Relaxed point defects in Sn4NaSbTe18Ca12 (Cm)

Each is one defect in a periodic cell, named by the atoms that it adds and removes. Nearby atoms may have rearranged, and its site needn't be the most stable one. Unless it was free, the lattice is the bulk crystal's, which may come from another functional.

One Ca vacancy (Ca23Na2Sb2Sn8Te36), relaxed in r2SCAN:
71
Lattice="-0.029 0 12.7618 9.5871 -9.6151 -0.0051 19.1451 0 12.7516" pbc="T T T"
Ca 6.441 -6.384 0.048
Ca 3.222 -3.225 0.01
Ca 6.35 -3.247 3.186
Sn 12.494 -9.441 3.269
Sn 9.633 -9.466 6.349
Ca 12.791 -6.41 6.334
Ca 3.203 -3.227 6.35
Te 3.123 -0.001 6.262
Ca 6.422 -6.39 6.36
Te 15.976 -6.407 6.389
Ca 9.555 -3.284 6.353
Te 6.387 -3.249 6.383
Na 6.369 -0.01 6.42
Te 9.601 -6.441 6.452
Te 12.806 -0.018 9.418
Te 19.152 -6.53 9.55
Ca 9.558 -6.418 9.598
Te 12.759 -6.429 9.56
Ca 15.947 -6.431 9.559
Ca 6.346 -3.221 9.565
Ca 12.788 -3.234 9.551
Te 15.959 -3.199 9.578
Te 9.564 -3.125 9.56
Te 6.475 -0.023 9.622
Sn 12.579 -9.595 9.673
Te 0.013 -0.022 9.675
Sb 9.32 -0.021 9.785
Te 9.674 -0.018 12.614
Sn 22.405 -9.6 12.721
Te 22.341 -6.455 12.717
Te 9.595 -6.43 12.738
Te 15.967 -6.401 12.735
Te 12.754 -3.191 12.74
Te 3.118 -0.002 12.684
Sn 9.613 -9.459 12.823
Ca 12.785 -6.406 12.772
Ca 19.124 -6.381 12.768
Ca 9.543 -3.273 12.753
Ca 15.985 -3.26 12.791
Te 6.377 -3.244 12.752
Te 19.175 -3.207 12.758
Na 6.358 -0.005 12.832
Te 15.99 -0.003 12.855
Te 12.815 -0.023 15.809
Sn 25.447 -9.459 15.897
Te 12.8 -6.441 15.937
Ca 15.966 -6.429 15.942
Te 19.143 -6.431 15.929
Ca 22.315 -6.394 15.923
Ca 12.782 -3.26 15.933
Te 22.324 -3.203 15.933
Te 25.455 -6.446 15.952
Te 15.944 -3.205 15.96
Ca 19.138 -3.228 15.973
Te 9.537 -3.094 15.951
Te 6.478 -0.053 16.008
Te 19.129 -0.013 16.036
Sb 9.309 -0.196 16.15
Te 9.666 -0.046 18.992
Sn 22.373 -9.609 19.065
Te 22.322 -6.459 19.131
Ca 19.106 -6.399 19.082
Ca 15.97 -3.268 19.132
Te 12.739 -3.196 19.125
Te 19.158 -3.225 19.18
Te 15.963 -0.013 19.217
Sn 25.394 -9.603 22.252
Ca 22.333 -6.414 22.304
Te 25.501 -6.442 22.333
Te 22.3 -3.214 22.316
Ca 19.116 -3.241 22.353
